Relaxed structures: P63/mmc Ti2GaN(0001) on Pmmn Cu3Al(100)

6 cells of Ti2GaN(0001) on 2 of Cu3Al(100), with [1-100] along [010]; the film is strained by +0.2% and −1.7% in the plane and +0.5% along its normal. The learned potential PET-MAD placed the film on the substrate, for up to three pairs of terminations. DFT then relaxed up to 6 Å on each side of the interface, with the rest of the substrate held and the rest of the film rigid, and the same atoms of each slab alone.

The interface (12 Al, 36 Cu, 12 Ga, 12 N and 24 Ti atoms), relaxed in r2SCAN+rVV10:
96
Lattice="0 5.0961 0 -8.9964 0 0 0 0 38.4" pbc="T T F"
Al -5.239 2.546 7.282
Al -0.741 2.546 7.282
Cu -7.488 1.272 7.374
Cu -2.99 1.272 7.374
Cu -7.492 3.82 7.375
Cu -2.994 3.82 7.375
Cu -5.243 5.094 7.374
Cu -0.745 5.094 7.374
Al -8.262 0 9.438
Al -3.764 0 9.438
Cu -6.018 1.283 9.448
Cu -1.52 1.283 9.448
Cu -6.02 3.812 9.446
Cu -1.522 3.812 9.446
Cu -8.276 2.546 9.452
Cu -3.778 2.546 9.452
Cu -7.493 1.27 11.518
Cu -2.995 1.27 11.518
Al -5.253 2.549 11.52
Al -0.755 2.549 11.52
Cu -7.493 3.824 11.518
Cu -2.994 3.824 11.518
Cu -5.249 5.095 11.515
Cu -0.75 5.095 11.515
Al -8.265 0.015 13.6
Cu -6.01 1.281 13.597
Cu -1.539 1.289 13.597
Cu -8.254 2.544 13.592
Cu -3.756 2.553 13.589
Cu -6.038 3.82 13.597
Cu -1.513 3.827 13.598
Al -3.766 5.08 13.603
Cu -0.754 0.04 15.668
Cu -7.427 1.289 15.706
Cu -3.038 1.266 15.667
Al -0.72 2.532 15.682
Al -5.221 2.592 15.673
Cu -7.535 3.83 15.667
Cu -2.929 3.808 15.708
Cu -5.25 5.083 15.674
Al -8.236 0.079 17.747
Cu -5.814 1.287 17.77
Cu -1.679 1.343 17.762
Cu -3.752 2.6 17.842
Cu -6.176 3.814 17.761
Cu -1.316 3.866 17.77
Al -3.741 4.999 17.761
Cu -8.248 2.472 17.855
Ti -6.817 1.241 20.05
Ti -0.709 1.234 20.048
Ti -5.208 3.803 20.049
Ti -2.316 3.796 20.05
Ti -3.765 1.255 20.097
Ti -8.264 3.781 20.091
N -5.271 0.399 21.204
N -2.256 0.396 21.202
N -6.75 2.944 21.199
N -3.763 2.946 21.247
N -0.777 2.94 21.197
N -8.261 0.385 21.258
Ti -8.262 2.098 22.381
Ti -5.273 2.092 22.376
Ti -2.252 2.092 22.375
Ti -6.749 4.637 22.374
Ti -3.763 4.648 22.387
Ti -0.776 4.636 22.376
Ga -6.761 1.254 24.543
Ga -3.762 1.254 24.543
Ga -0.763 1.254 24.543
Ga -8.26 3.802 24.543
Ga -5.261 3.802 24.543
Ga -2.263 3.802 24.543
Ti -8.265 2.102 26.681
Ti -5.266 2.102 26.681
Ti -2.267 2.102 26.681
Ti -6.766 4.65 26.681
Ti -3.767 4.65 26.681
Ti -0.768 4.65 26.681
N -8.264 0.401 27.848
N -5.265 0.401 27.848
N -2.266 0.401 27.848
N -6.765 2.949 27.848
N -3.766 2.949 27.848
N -0.767 2.949 27.848
Ti -6.763 1.246 29.007
Ti -3.765 1.246 29.007
Ti -0.766 1.246 29.007
Ti -8.263 3.794 29.007
Ti -5.264 3.794 29.007
Ti -2.265 3.794 29.007
Ga -8.262 2.091 31.171
Ga -5.263 2.091 31.171
Ga -2.265 2.091 31.171
Ga -6.763 4.639 31.171
Ga -3.764 4.639 31.171
Ga -0.765 4.639 31.171

The strained slab of P63/mmc Ti2GaN(0001) alone (12 Ga, 12 N and 24 Ti atoms), relaxed in r2SCAN+rVV10:
48
Lattice="0 5.0961 0 -8.9964 0 0 0 0 25.6" pbc="T T F"
Ti -6.756 1.256 7.256
Ti -3.757 1.256 7.256
Ti -0.758 1.256 7.256
Ti -8.255 3.804 7.256
Ti -5.256 3.804 7.256
Ti -2.258 3.804 7.256
N -8.255 0.406 8.393
N -5.256 0.406 8.393
N -2.257 0.406 8.393
N -6.756 2.954 8.393
N -3.757 2.954 8.393
N -0.758 2.954 8.393
Ti -8.255 2.104 9.55
Ti -5.256 2.104 9.55
Ti -2.257 2.104 9.55
Ti -6.756 4.652 9.55
Ti -3.757 4.652 9.55
Ti -0.758 4.652 9.55
Ga -6.754 1.265 11.714
Ga -3.755 1.265 11.714
Ga -0.756 1.265 11.714
Ga -8.253 3.813 11.714
Ga -5.255 3.813 11.714
Ga -2.256 3.813 11.714
Ti -8.258 2.112 13.853
Ti -5.259 2.112 13.853
Ti -2.26 2.112 13.853
Ti -6.759 4.66 13.853
Ti -3.76 4.66 13.853
Ti -0.761 4.66 13.853
N -8.257 0.411 15.019
N -5.258 0.411 15.019
N -2.26 0.411 15.019
N -6.758 2.959 15.019
N -3.759 2.959 15.019
N -0.76 2.959 15.019
Ti -6.756 1.256 16.179
Ti -3.758 1.256 16.179
Ti -0.759 1.256 16.179
Ti -8.256 3.804 16.179
Ti -5.257 3.804 16.179
Ti -2.258 3.804 16.179
Ga -8.255 2.101 18.343
Ga -5.257 2.101 18.343
Ga -2.258 2.101 18.343
Ga -6.756 4.649 18.343
Ga -3.757 4.649 18.343
Ga -0.758 4.649 18.343
